Relaxed structures: amorphous Ge26Te50Se24

A learned potential made each cell by melting and quenching, and DFT then relaxed it at 0 K.

A cell of the glass, with its volume free (26 Ge, 24 Se and 50 Te atoms), relaxed in r2SCAN+rVV10:
100
Lattice="15.0617 0 0 0 15.0617 0 0 0 15.0617" pbc="T T T"
Ge 1.706 3.404 0.238
Ge 4.773 12.738 0.404
Te 12.417 10.918 0.65
Se 12.995 2.507 0.803
Te 7.182 11.791 0.753
Ge 0.147 1.581 0.862
Se 9.572 7.903 1.131
Te 14.647 9.283 1.15
Te 4.496 6.041 1.189
Ge 10.986 5.944 1.351
Te 13.454 13.173 1.847
Ge 9.298 2.192 1.892
Ge 3.686 10.065 2.049
Te 3.384 3.724 2.188
Te 2.482 7.76 2.261
Se 9.254 4.572 2.38
Se 7.039 1.731 2.518
Te 4.018 13.877 2.614
Te 12.852 6.601 3.023
Te 6.164 10.404 2.959
Te 11.103 0.833 3.169
Te 0.677 1.022 3.349
Te 2.18 11.815 3.393
Te 9.531 12.099 3.506
Se 15.004 3.434 3.783
Te 14.909 9.643 3.962
Ge 13.527 11.941 4.128
Se 5.878 4.766 4.747
Ge 6.75 2.535 4.772
Se 9.233 7.509 4.872
Te 4.949 8.112 4.956
Te 11.367 10.817 5.088
Ge 13.143 2.738 5.242
Te 8.03 13.691 5.189
Ge 9.785 0.544 5.411
Te 12.228 5.358 5.456
Se 14.848 13.317 5.562
Te 5.119 0.691 5.663
Te 1.635 5.995 5.676
Ge 2.771 10.489 5.863
Se 8.794 2.632 5.998
Ge 7.319 8.183 6.057
Te 2.796 2.019 6.273
Ge 9.455 5.65 6.49
Te 4.262 12.503 6.762
Te 0.295 11.214 6.945
Te 11.78 0.029 7.041
Ge 3.648 6.937 6.972
Ge 5.483 5.201 7.093
Te 8.103 10.377 7.127
Te 14.664 2.66 7.659
Se 13.528 8.261 7.705
Ge 0.803 4.934 7.916
Se 7.18 6.678 7.898
Te 5.726 10.89 8.419
Se 5.942 3.368 8.534
Se 2.429 8.342 8.556
Te 7.2 14.89 8.6
Ge 3.659 2.625 8.685
Te 12.187 4.361 8.687
Ge 14.023 6.244 8.898
Te 10.429 6.56 9.04
Te 8.954 12.91 9.401
Ge 10.809 14.737 9.446
Te 2.514 4.643 9.84
Ge 13.458 9.161 9.928
Te 3.886 0.461 10.122
Te 11.061 10.196 10.251
Te 1.214 0.083 10.445
Se 15.009 10.889 10.428
Te 10.011 2.016 10.482
Se 12.808 13.938 10.49
Ge 3.544 8.915 10.643
Se 5.854 8.396 10.741
Te 8.444 5.254 10.792
Te 3.109 11.488 10.935
Te 7.468 1.114 11.05
Se 14.017 7.147 11.11
Te 5.636 12.434 11.69
Ge 11.963 12.106 11.787
Te 13.873 3.064 11.934
Te 9.091 7.531 12.216
Se 2.817 7.57 12.515
Ge 0.806 1.491 12.598
Te 5.904 4.739 12.559
Ge 5.162 7.288 12.735
Te 14.075 11.052 12.929
Se 2.763 2.684 13.279
Te 4.717 14.331 13.45
Te 10.116 12.821 13.485
Se 11.704 5.664 14.13
Te 11.529 0.048 14.308
Te 9.514 1.906 14.341
Ge 13.558 4.182 14.268
Se 0.328 14.92 14.31
Ge 8.084 7.041 14.561
Se 6.085 8.379 14.662
Se 3.423 10.852 14.896
Te 7.283 4.573 15.037
Se 0.432 5.384 14.958

A cell of the glass, with its volume free (26 Ge, 24 Se and 50 Te atoms), relaxed in r2SCAN+rVV10:
100
Lattice="15.0024 0 0 0 15.0024 0 0 0 15.0024" pbc="T T T"
Te 2.162 0.809 0.063
Se 8.165 4.885 0.301
Se 3.003 11.89 0.307
Se 10.089 12.521 0.367
Se 9.655 1.322 0.515
Ge 12.984 6.508 0.485
Te 6.248 14.252 0.561
Te 6.534 10.265 1.11
Se 13.222 0.867 1.229
Te 11.833 8.666 1.37
Ge 2.684 4.916 1.601
Ge 0.691 6.361 1.948
Se 13.641 5.136 2.315
Ge 1.888 1.071 2.589
Ge 8.19 4.373 2.635
Te 4.609 6.321 2.601
Te 6.207 2.746 2.917
Te 10.502 14.315 3.129
Ge 14.556 0.484 3.164
Se 2.766 3.153 3.248
Ge 10.306 7.843 3.381
Te 7.871 6.831 3.526
Ge 3.352 8.577 3.61
Te 9.256 10.271 3.625
Se 14.709 13.12 3.552
Te 10.255 3.209 3.783
Se 1.017 7.728 3.797
Te 11.608 11.829 3.785
Te 3.368 14.507 4.09
Te 8.32 14.308 4.825
Te 0.159 3.85 5.109
Te 12.091 6.989 5.156
Te 13.464 1.57 5.251
Se 5.814 10.524 5.288
Ge 1.367 13.294 5.264
Ge 8.709 1.811 5.425
Se 2.226 11.071 5.484
Te 6.269 2.758 5.698
Se 4.022 7.797 5.935
Se 3.486 5.493 5.982
Te 8.082 10.109 6.621
Te 11.869 13.061 6.598
Ge 4.275 11.595 6.733
Te 13.31 10.742 6.86
Se 14.539 5.512 7.012
Te 4.787 14.17 7.149
Te 11.06 8.139 7.405
Te 10.39 2.286 7.452
Se 0.75 13.872 7.468
Ge 1.82 5.063 7.639
Te 1.972 2.443 7.658
Te 8.447 4.591 7.869
Ge 0.723 11.376 8.017
Se 6.599 6.569 8.06
Ge 10.292 6.119 8.916
Te 3.747 10.161 8.859
Te 12.649 14.376 8.967
Se 7.634 10.214 9.131
Te 9.999 0.158 9.219
Te 5.955 2.524 9.228
Te 14.836 7.87 9.252
Ge 4.923 4.997 9.424
Se 12.097 4.824 9.599
Te 6.017 13.544 9.55
Te 2.34 6.526 9.715
Ge 7.373 7.977 9.86
Te 3.325 2.081 10.053
Te 12.058 10.318 10.443
Ge 4.084 12.089 10.573
Te 14.443 11.878 10.659
Se 9.431 7.274 10.826
Ge 13.194 6.53 11.082
Te 10.081 12.283 11.282
Te 0.096 4.657 11.537
Te 2.173 13.643 11.616
Te 5.531 7.872 11.67
Te 5.985 5.144 11.84
Te 0.947 9.76 11.849
Te 9.329 3.326 11.856
Te 11.573 1.72 11.981
Se 8.233 14.38 12.336
Se 14.568 0.764 12.414
Te 5.809 11.182 12.358
Ge 5.724 14.091 12.781
Te 11.964 9.38 13.182
Te 13.409 3.372 13.383
Ge 9.91 10.956 13.545
Ge 1.453 11.817 13.473
Te 11.418 5.375 13.807
Ge 8.285 2.768 14.206
Se 3.267 8.241 14.236
Te 8.232 9.073 14.325
Se 3.503 4.607 14.413
Te 5.762 1.842 14.476
Ge 4.469 10.24 14.503
Te 14.225 12.434 14.65
Ge 8.745 14.32 14.648
Ge 14.739 14.949 14.591
Ge 5.1 6.523 14.841
Se 0.109 7.378 14.849

A cell of the glass, with its volume free (26 Ge, 24 Se and 50 Te atoms), relaxed in r2SCAN+rVV10:
100
Lattice="14.9759 0 0 0 14.9759 0 0 0 14.9759" pbc="T T T"
Te 10.453 2.233 0.246
Te 4.983 4.3 0.247
Te 12.93 4.886 0.4
Se 6.448 0.608 0.645
Se 8.23 12.416 0.618
Te 11.182 14.436 0.628
Te 4.969 7.871 0.757
Ge 4.569 10.447 0.785
Te 14.066 14.692 0.847
Te 12.419 11.205 0.913
Se 2.829 14.014 1.15
Ge 0.755 10.855 1.323
Te 9.056 8.432 1.353
Te 1.272 2.754 1.563
Te 7.37 4.497 1.62
Te 12.062 8.628 1.906
Ge 6.553 11.415 1.935
Te 0.068 8.241 2.105
Ge 4.763 14.782 2.126
Ge 7.095 2.044 2.428
Ge 3.545 3.758 2.374
Se 2.999 10.37 2.628
Ge 14.196 13.857 3.328
Te 7.522 9.511 3.428
Se 8.878 1.071 3.625
Te 12.652 5.373 3.744
Se 0.138 11.673 3.677
Ge 2.7 12.628 3.732
Te 5.793 13.044 3.826
Te 4.823 1.937 3.881
Te 12.607 2.647 3.926
Ge 0.263 2.36 3.955
Se 11.932 14.088 4.03
Te 2.914 5.626 4.081
Se 0.681 0.133 4.745
Te 7.942 4.487 5.256
Te 1.818 3.639 5.681
Ge 8.444 2.002 5.829
Se 12.417 10.744 5.949
Ge 3.151 11.392 6.033
Ge 11.786 13.015 6.141
Te 4.133 8.968 6.205
Se 9.42 13.246 6.372
Te 10.137 7.683 6.464
Se 6.728 0.585 6.58
Te 12.103 5.78 6.587
Te 0.316 7.631 6.56
Te 10.745 1.798 7.026
Se 7.727 10.386 7.227
Ge 8.601 5.808 7.41
Se 4.442 12.873 7.55
Se 13.032 14.282 7.716
Se 6.456 6.772 7.838
Te 1.173 11.778 7.836
Te 14.523 3.264 7.853
Ge 2.373 8.262 7.947
Ge 13.706 10.634 7.947
Ge 6.149 11.593 8.542
Ge 13.933 6.782 8.699
Ge 9.325 13.661 8.707
Se 5.907 3.733 8.754
Ge 7.204 8.764 8.884
Te 5.678 1.23 9.034
Se 9.608 1.002 9.144
Te 3.258 6.207 9.256
Se 12.851 8.927 9.302
Ge 12.923 12.525 9.32
Se 1.731 0.505 9.488
Te 2.013 3.035 9.495
Te 9.75 4.697 9.549
Se 7.296 13.194 9.874
Te 13.064 2.234 10.01
Te 1.598 9.793 9.978
Se 5.388 9.836 9.962
Se 9.207 8.524 10.121
Se 10.662 12.183 10.069
Ge 7.387 4.279 10.63
Te 1.113 6.949 10.89
Ge 14.899 0.541 10.975
Te 14.449 12.953 11.361
Te 4.296 2.433 11.48
Te 6.149 6.288 11.834
Te 11.931 6.692 11.763
Ge 8.13 7.93 12.153
Te 7.518 2.293 12.326
Te 10.371 2.526 12.532
Te 13.567 3.793 12.712
Te 5.068 13.321 12.666
Te 13.848 8.343 12.971
Te 10.813 13.563 12.974
Se 7.238 9.94 13.08
Te 0.504 1.7 13.248
Te 3.443 0.552 13.431
Ge 11.401 10.872 13.386
Te 3.201 7.802 13.511
Te 3.488 11.231 13.461
Te 9.924 6.698 13.647
Te 1.914 5.482 14.284
Ge 9.099 10.469 14.492
Ge 14.679 6.746 14.929

A cell of the glass, with its volume free (26 Ge, 24 Se and 50 Te atoms), relaxed in r2SCAN+rVV10:
100
Lattice="14.9244 0 0 0 14.9244 0 0 0 14.9244" pbc="T T T"
Te 10.416 2.408 0.038
Te 13.176 8.069 0.024
Te 6.652 8.938 0.165
Ge 10.578 11.037 0.749
Ge 1.885 9.541 0.917
Te 13.893 4.364 0.991
Ge 8.271 3.308 1.211
Ge 7.167 6.754 1.396
Se 11.659 9.076 1.802
Te 12.778 14.117 1.786
Te 6.365 1.668 1.916
Te 0.079 1.564 2.232
Se 3.164 11.232 2.194
Te 1.55 7.397 2.411
Se 5.156 6.139 2.476
Te 13.957 11.569 2.459
Te 6.618 11.306 2.609
Te 9.314 11.123 3.142
Te 2.282 14.9 3.072
Ge 1.409 12.491 3.242
Te 9.07 6.897 3.317
Te 1.702 3.635 3.364
Ge 8.94 4.187 3.442
Te 14.721 8.867 3.935
Te 12.733 5.175 3.995
Te 5.713 13.345 4.327
Te 11.015 3.034 4.501
Ge 5.939 5.674 4.665
Te 4.026 9.44 4.849
Se 7.125 3.613 4.866
Ge 14.737 3.815 5.116
Se 7.517 7.355 5.38
Se 13.818 1.686 5.741
Se 3.929 5.526 5.885
Ge 1.471 9.691 5.884
Te 1.192 12.321 5.863
Te 10.563 13.945 5.878
Te 10.626 9.154 6.161
Ge 5.184 11.586 6.178
Te 12.876 10.691 6.541
Ge 3.934 7.742 6.899
Te 5.489 0.979 7.098
Te 3.065 2.192 7.116
Se 0.378 4.629 7.324
Se 7.245 11.245 7.414
Te 9.081 0.766 7.479
Se 11.349 5.418 7.635
Ge 11.636 12.641 7.807
Ge 14.362 2.538 7.937
Se 5.948 7.895 8.098
Te 3.64 12.294 8.149
Se 7.369 4.488 8.231
Ge 11.043 7.685 8.263
Te 1.754 8.14 8.258
Te 1.232 0.615 8.574
Se 13.016 14.176 9.038
Te 6.683 2.28 9.274
Se 8.928 7.938 9.309
Ge 5.949 11.957 9.302
Ge 5.781 5.823 9.359
Se 3.657 4.826 9.501
Te 13.1 8.669 9.518
Te 9.896 11.8 9.563
Se 12.758 2.549 9.684
Ge 8.89 14.209 9.676
Ge 11.863 4.769 9.84
Te 0.548 11.243 9.84
Se 6.63 14.007 10.395
Te 2.736 6.924 10.708
Ge 13.926 12.946 10.909
Se 9.887 4.363 11.142
Te 13.487 6.377 11.1
Se 10.149 0.702 11.176
Ge 8.97 6.586 11.268
Te 2.112 1.154 11.356
Te 5.788 10.307 11.359
Te 6.415 6.473 11.808
Te 1.702 9.81 12.141
Ge 0.206 14.558 12.349
Te 7.92 11.616 12.66
Te 12.4 11.799 12.722
Se 6.879 1.696 12.79
Te 10.441 7.98 12.905
Te 3.691 12.147 12.995
Te 13.148 1.13 13.213
Ge 9.056 0.845 13.289
Te 0.093 3.841 13.386
Te 4.275 4.119 13.455
Te 2.111 5.817 14.018
Se 3.34 8.546 14.226
Ge 8.981 9.74 14.178
Ge 11.938 13.908 14.223
Te 3.016 1.786 14.323
Ge 14.912 10.679 14.415
Te 1.283 13.204 14.388
Ge 5.479 0.8 14.542
Se 9.462 13.733 14.502
Se 7.807 5.169 14.708
Se 5.31 13.397 14.687
Te 11.643 5.642 14.849

A cell of the glass, with its volume free (26 Ge, 24 Se and 50 Te atoms), relaxed in r2SCAN+rVV10:
100
Lattice="15.0698 0 0 0 15.0698 0 0 0 15.0698" pbc="T T T"
Se 0.575 11.488 0.006
Se 4.603 7.934 0.223
Ge 1.743 0.503 0.33
Se 9.29 13.21 0.339
Te 4.324 1.058 0.356
Ge 14.431 3.758 0.566
Te 9.929 1.946 0.832
Te 7.158 4.878 0.942
Te 5.225 11.902 1.044
Se 13.513 8.623 1.154
Se 12.794 12.764 1.5
Te 12.888 1.445 1.686
Se 3.09 4.597 1.729
Se 11.839 5.425 1.814
Ge 0.557 7.714 1.757
Ge 1.54 11.61 2.223
Te 10.125 9.995 2.265
Ge 10.59 12.675 2.257
Te 0.39 0.326 2.527
Se 2.135 9.21 2.624
Ge 5.243 4.844 2.72
Ge 12.622 9.554 3.128
Ge 11.911 3.481 3.234
Ge 5.575 13.285 3.237
Te 7.524 15.063 3.343
Se 0.034 6.071 3.458
Te 3.191 14.354 3.64
Te 9.371 2.942 3.692
Te 13.998 11.788 3.7
Ge 2.056 4.874 3.839
Se 5.648 2.926 4.139
Te 5.053 7.037 4.132
Te 8.97 6.198 4.394
Te 9.629 13.708 4.45
Ge 3.671 1.711 4.77
Se 1.514 2.774 4.812
Se 12.456 7.826 4.772
Te 6.083 11.261 4.889
Te 13.211 4.013 5.385
Se 3.415 5.756 5.576
Te 3.341 11.347 5.634
Te 13.196 14.786 5.685
Te 0.435 10.082 5.761
Te 8.456 8.464 5.859
Te 9.149 4.214 6.303
Ge 10.946 8.685 6.434
Te 11.856 1.951 6.703
Te 0.673 15.038 6.741
Te 4.077 0.631 7.086
Te 7.679 12.501 7.252
Te 3.061 9.128 7.44
Te 11.617 10.972 7.454
Ge 14.006 10.054 7.847
Te 13.859 7.257 7.99
Se 11.344 6.941 8.067
Te 1.794 3.905 8.202
Te 5.43 8.019 8.194
Ge 3.963 2.58 8.835
Te 6.2 3.803 8.808
Te 5.541 12.266 8.957
Te 11.237 14.664 8.954
Te 7.429 1.181 9.122
Te 1.752 12.063 9.43
Te 0.395 14.502 9.484
Te 2.105 6.178 9.806
Ge 6.169 9.894 9.837
Te 8.856 13.549 9.803
Se 10.067 3.8 10.048
Te 8.785 9.699 9.987
Se 14.79 10.638 9.996
Ge 11.363 1.78 10.424
Te 13.889 2.262 10.438
Te 14.591 6.547 10.632
Te 3.648 1.04 10.94
Ge 6.207 1.018 11.409
Te 6.96 6.685 11.905
Te 2.539 8.933 11.895
Te 4.927 10.233 12.123
Ge 9.062 3.271 12.172
Ge 8.679 8.574 12.309
Se 14.608 13.852 12.473
Se 6.762 2.971 12.692
Te 10.383 1.125 12.758
Se 3.21 13.168 12.805
Te 6.955 13.964 12.774
Ge 13.71 1.153 12.974
Te 11.111 7.936 13.043
Te 11.794 10.631 13.107
Se 3.904 5.056 13.201
Se 9.467 5.212 13.601
Se 12.964 4.083 13.659
Te 0.96 2.404 13.805
Ge 2.919 7.154 13.813
Se 7.801 10.014 14.032
Ge 1.239 13.537 14.071
Ge 5.785 6.161 14.202
Ge 4.876 13.838 14.358
Se 0.727 6.66 14.653
Ge 9.849 10.967 14.754
Ge 11.057 4.155 15.026

A cell of the glass, with its volume free (26 Ge, 24 Se and 50 Te atoms), relaxed in r2SCAN+rVV10:
100
Lattice="14.9883 0 0 0 14.9883 0 0 0 14.9883" pbc="T T T"
Te 5.936 1.625 0.245
Ge 4.477 9.467 0.271
Te 11.802 3.645 0.54
Te 10.735 7.361 0.736
Te 7.164 12.37 0.981
Ge 2.404 0.888 1.129
Te 8.531 0.965 1.109
Te 12.794 14.924 1.14
Te 4.942 14.132 1.273
Te 14.869 1.765 1.415
Se 2.638 10.302 1.514
Te 3.016 3.554 1.632
Se 5.782 8.04 1.659
Te 1.665 7.871 1.921
Ge 10.742 10.551 2.032
Se 10.31 13.061 2.154
Te 13.61 10.631 2.277
Te 7.821 5.123 2.396
Se 0.149 5.345 2.815
Ge 13.773 13.23 2.854
Te 1.377 13.225 2.95
Ge 10.322 4.514 3.385
Te 9.998 1.744 3.93
Ge 1.883 3.97 3.898
Ge 5.215 8.79 3.901
Se 5.511 11.161 4.129
Te 13.247 6.495 4.159
Ge 2.925 7.786 4.219
Te 4.742 0.606 4.27
Ge 10.617 12.595 4.449
Se 10.553 10.261 4.533
Se 7.143 7.652 4.847
Ge 2.316 14.843 4.782
Ge 7.655 2.988 5.009
Se 12.791 13.56 4.979
Te 3.628 5.471 5.181
Te 0.98 2.041 5.447
Te 12.218 2.287 5.647
Te 1.387 9.287 5.747
Se 9.152 4.954 5.759
Te 8.808 13.716 5.966
Ge 14.623 7.419 6.151
Ge 5.82 11.146 6.488
Te 4.386 2.115 6.621
Te 2.218 13.092 6.763
Ge 10.813 3.848 7.127
Ge 6.573 7.675 7.144
Se 0.668 5.481 7.168
Te 7.058 1.737 7.32
Se 4.709 9.138 7.265
Te 13.928 11.063 7.378
Te 8.296 11.396 7.377
Te 12.804 8.533 7.626
Te 4.777 13.264 7.625
Te 6.089 5.337 8.205
Se 11.813 5.722 8.28
Se 8.365 8.313 8.625
Te 13.014 14.453 8.715
Te 9.934 2.017 8.776
Ge 14.004 4.969 8.803
Te 11.737 12.053 9.052
Se 13.792 2.678 9.434
Se 2.585 3.837 9.517
Se 1.87 0.255 9.7
Se 2.913 7.507 9.671
Te 0.902 11.288 9.895
Te 7.649 14.193 9.92
Ge 7.53 6.521 10.001
Ge 0.059 13.732 10.216
Ge 0.993 2.329 10.389
Te 5 10.757 10.485
Se 14.538 6.227 10.757
Ge 8.744 3.145 10.854
Ge 1.917 5.708 10.855
Se 9.366 5.421 11.064
Te 10.011 13.414 11.172
Te 6.198 2.785 11.321
Ge 4.443 8.364 11.285
Te 11.309 8.381 11.492
Se 8.667 11.277 11.64
Se 6.301 7.039 11.956
Te 2.907 11.83 11.968
Te 6.57 0.23 12.287
Se 10.118 2.036 12.452
Te 13.962 14.242 12.528
Te 0.805 2.694 13.042
Ge 10.138 10.045 13.046
Te 12.908 4.795 13.25
Te 2.951 1.009 13.417
Te 2.345 5.288 13.398
Te 2.968 8.245 13.439
Ge 12.305 7.335 13.663
Te 6.058 11.03 13.837
Se 14.367 8.564 13.968
Se 11.603 11.708 13.951
Te 0.528 12.62 14.09
Ge 9.478 2.904 14.581
Te 7.613 4.705 14.641
Ge 13.703 10.762 14.633
Te 8.576 8.919 14.786
